Relaxed structures from a DFT study of the reaction O-InMe(dmp)* + H2O → O-In(OH)(dmp)* + CH4 (co-reactant's ligand exchange; following O-H* + InMe2(dmp) → O-InMe(dmp)* + CH4; the grafted In is bonded to two O of the surface; dmp = 3-dimethylaminopropyl) on amorphous InGaZnO4 with 6.9 OH per nm²

They can include metastable forms, forms that only their symmetry keeps from distorting, and reference structures, such as a clean host or a free molecule. Many lattices were held, and may come from another functional. Learned potentials proposed many of the starting structures, and made any amorphous part.

A slab (5 C, 12 Ga, 26 H, 13 In, 1 N, 56 O and 12 Zn atoms), relaxed in r2SCAN+rVV10 with the first 49 atoms held:
125
Lattice="10.829 0 0 0.3179 10.7511 0 0 0 30" pbc="T T F"
H 6.159 1.301 6.038
H 9.985 6.903 6
O 6.706 1.677 6.732
H 1.832 8.44 6.737
O 10.09 6.826 6.95
O 8.868 9.608 7.05
H 6.772 5.285 7.134
O 2.513 8.651 7.381
H 3.297 10.146 7.561
Zn 3.717 7.121 7.902
Zn 6.086 3.032 8.03
O 6.423 4.947 7.963
O 2.601 5.678 8.016
In 7.698 0.346 8.124
Zn 0.766 6.134 8.088
Ga 9.493 8.29 8.071
O 3.888 10.652 8.162
O 5.386 7.717 8.442
O 4.489 2.702 9.114
O 0.259 7.92 9.051
O 1.716 3.176 9.243
Zn 1.709 9.127 9.236
Ga 4.83 9.322 9.173
O 7.258 2.042 9.269
In 2.622 1.39 9.402
H 9.552 5.044 9.396
O 10.501 5.272 9.447
O 8.415 7.617 9.45
O 6.345 10.305 9.376
In 3.377 4.463 9.578
In 6.727 6.307 9.645
O 9.246 10.39 9.787
O 0.994 0.127 9.881
O 3.435 8.628 10.243
In 5.629 1.426 10.6
O 8.09 4.944 10.619
O 4.987 5.459 10.582
Ga 10.218 0.599 10.681
O 9.913 2.411 10.734
Zn 8.079 2.971 10.749
In 10.23 7.105 10.838
In 7.68 9.351 10.783
In 0.573 3.853 10.89
O 3.678 0.929 11.12
O 2.184 5.177 11.183
Zn 4.381 7.154 11.381
O 6.286 7.765 11.385
O 6.467 2.804 11.964
Zn 2.419 8.978 11.968
O 0.564 8.51 11.882
O 6.579 0.068 11.985
O 1.533 2.312 12.089
O 10.395 5.54 12.213
Zn 5.664 4.573 12.302
Ga 8.672 4.975 12.443
O 9.947 0.351 12.531
O 8.764 8.319 12.46
Ga 2.894 1.195 12.875
O 3.304 7.324 12.912
Ga 7.109 7.544 13.087
Ga 10.281 9.342 13.095
O 8.897 3.291 13.209
O 7.171 5.712 13.228
In 2.291 5.439 13.269
O 3.03 10.109 13.344
In 10.766 2.185 13.451
In 6.551 1.262 13.609
O 4.254 4.615 13.673
O 4.456 1.638 13.9
O 6.006 8.471 14.229
Zn 4.095 8.618 14.167
O 0.942 4.064 14.398
O 1.65 1.374 14.498
Ga 4.714 3.238 14.78
O 1.251 6.621 14.798
O 10.815 9.636 14.845
O 6.596 2.943 15.035
Ga 8.4 3.361 15.021
O 7.436 0.036 15.093
Zn 1.905 10.324 15.214
H 1.805 7.276 15.278
O 9.748 2.125 15.467
O 9.107 4.97 15.542
O 8.401 7.909 15.524
Ga 7.041 9.171 15.603
Ga 0.212 5.284 15.685
O 2.895 8.681 15.749
Zn 9.24 0.321 15.763
In 1.45 2.595 16.154
Zn 10.292 8.427 16.247
O 3.614 3.231 16.305
Ga 8.493 6.381 16.57
H 3.346 8.733 16.601
H 3.561 4.104 16.716
O 1.422 0.669 17.046
O 10.343 6.681 17.013
O 0.922 4.32 17.137
O 6.115 9.031 17.17
O 9.981 10.041 17.386
H 0.643 0.411 17.563
H 5.966 9.877 17.603
O 7.235 6.137 17.822
H 2.876 6.781 17.873
H 6.729 6.962 17.899
H 9.317 9.969 18.079
In 0.613 5.689 18.778
C 2.419 6.899 18.865
H 2.261 2.646 18.986
H 2.21 7.963 19.004
H 3.656 4.393 19.093
H 8.962 5.481 19.367
O 9.776 5.162 19.777
H 4.381 6.627 19.782
H 0.816 2.537 20.015
C 1.86 2.859 19.979
C 3.297 4.816 20.039
C 3.335 6.343 19.954
N 1.934 4.294 20.252
H 2.44 2.281 20.715
H 3.971 4.451 20.83
H 3.064 6.769 20.926
C 1.447 4.566 21.609
H 0.417 4.217 21.69
H 1.452 5.639 21.804
H 2.077 4.066 22.36
